Relaxed structures from a DFT study of a free-standing (100) film of 6 cation layers cut from polar orthorhombic (Pca21) HfO2; polar axis c, with 1 HCl taken up on each face per 25 Å² cell

They can include metastable forms, forms that only their symmetry keeps from distorting, and reference structures, such as a clean host or a free molecule. Many lattices were held, and may come from another functional. Learned potentials proposed many of the starting structures, and made any amorphous part.

A film (2 Cl, 2 H, 12 Hf and 24 O atoms), relaxed in r2SCAN+rVV10:
40
Lattice="5.0147 0 0 0 5.0381 0 0 0 30.9" pbc="T T F"
Cl 2.915 4.728 7.023
H 0.997 1.149 7.833
O 2.137 2.227 7.932
O 0.306 0.489 8.138
Hf 1.356 3.79 8.805
Hf 3.588 1.309 8.972
O 4.613 3.065 9.429
O 2.331 0.032 10.08
O 2.345 2.566 10.413
O 4.689 0.549 10.777
Hf 3.705 3.818 11.346
Hf 1.341 1.261 11.685
O 0.352 3.069 12.19
O 2.708 5.031 12.714
O 2.7 2.516 12.964
O 0.351 0.545 13.431
Hf 1.349 3.773 13.97
Hf 3.682 1.258 14.309
O 4.676 3.065 14.835
O 2.321 5.033 15.336
O 2.321 2.514 15.564
O 4.676 0.546 16.065
Hf 3.682 3.777 16.591
Hf 1.349 1.254 16.93
O 0.351 3.064 17.469
O 2.701 5.035 17.936
O 2.709 2.512 18.186
O 0.352 0.55 18.71
Hf 1.342 3.78 19.215
Hf 3.706 1.299 19.554
O 4.69 3.067 20.123
O 2.346 0.047 20.487
O 2.332 2.551 20.82
O 4.614 0.546 21.471
Hf 3.589 3.828 21.928
Hf 1.357 1.271 22.095
O 0.307 3.008 22.762
O 2.138 4.745 22.967
H 0.998 3.667 23.068
Cl 2.916 2.209 23.877

A film (2 Cl, 2 H, 12 Hf and 24 O atoms), relaxed in r2SCAN+rVV10:
40
Lattice="5.0147 0 0 0 5.0381 0 0 0 31" pbc="T T F"
Cl 2.774 4.764 6.989
H 2.027 1.867 7.163
O 2.196 2.249 8.034
O 0.2 0.371 8.305
Hf 1.286 3.899 8.9
Hf 3.705 1.245 9.154
O 4.645 3.001 9.62
O 2.343 5.033 10.192
O 2.34 2.526 10.524
O 4.692 0.5 10.933
Hf 3.678 3.76 11.484
Hf 1.346 1.255 11.812
O 0.337 3.037 12.338
O 2.696 5.014 12.837
O 2.693 2.5 13.094
O 0.346 0.528 13.57
Hf 1.334 3.76 14.104
Hf 3.678 1.238 14.442
O 4.664 3.047 14.972
O 2.315 5.016 15.467
O 2.309 2.497 15.696
O 4.667 0.528 16.199
Hf 3.67 3.76 16.725
Hf 1.339 1.238 17.062
O 0.34 3.047 17.603
O 2.689 5.02 18.069
O 2.698 2.496 18.319
O 0.341 0.533 18.843
Hf 1.33 3.764 19.348
Hf 3.695 1.282 19.688
O 4.679 3.051 20.257
O 2.335 0.03 20.62
O 2.321 2.534 20.953
O 4.602 0.529 21.604
Hf 3.577 3.812 22.062
Hf 1.345 1.254 22.229
O 0.294 2.99 22.897
O 2.127 4.729 23.101
H 0.985 3.649 23.204
Cl 2.903 2.192 24.011

A film (2 Cl, 2 H, 12 Hf and 24 O atoms), relaxed in r2SCAN+rVV10:
40
Lattice="5.0147 0 0 0 5.0381 0 0 0 30.9" pbc="T T F"
Cl 2.916 4.679 7.024
H 1.393 1.476 7.758
O 2.092 2.189 7.886
O 0.293 0.442 8.189
Hf 1.31 3.866 8.798
Hf 3.687 1.248 8.99
O 4.614 3.023 9.442
O 2.344 0.017 10.082
O 2.334 2.548 10.401
O 4.69 0.516 10.786
Hf 3.681 3.78 11.351
Hf 1.347 1.257 11.679
O 0.341 3.05 12.194
O 2.702 5.018 12.712
O 2.694 2.505 12.961
O 0.347 0.535 13.432
Hf 1.336 3.764 13.969
Hf 3.678 1.243 14.309
O 4.666 3.054 14.835
O 2.313 5.021 15.335
O 2.311 2.502 15.561
O 4.668 0.533 16.064
Hf 3.672 3.764 16.591
Hf 1.341 1.242 16.928
O 0.343 3.052 17.468
O 2.692 5.024 17.935
O 2.7 2.501 18.184
O 0.344 0.538 18.709
Hf 1.332 3.768 19.214
Hf 3.697 1.286 19.553
O 4.681 3.056 20.121
O 2.337 0.035 20.486
O 2.323 2.538 20.818
O 4.604 0.533 21.469
Hf 3.579 3.816 21.927
Hf 1.347 1.259 22.094
O 0.297 2.996 22.761
O 2.129 4.733 22.966
H 0.988 3.655 23.067
Cl 2.906 2.197 23.876
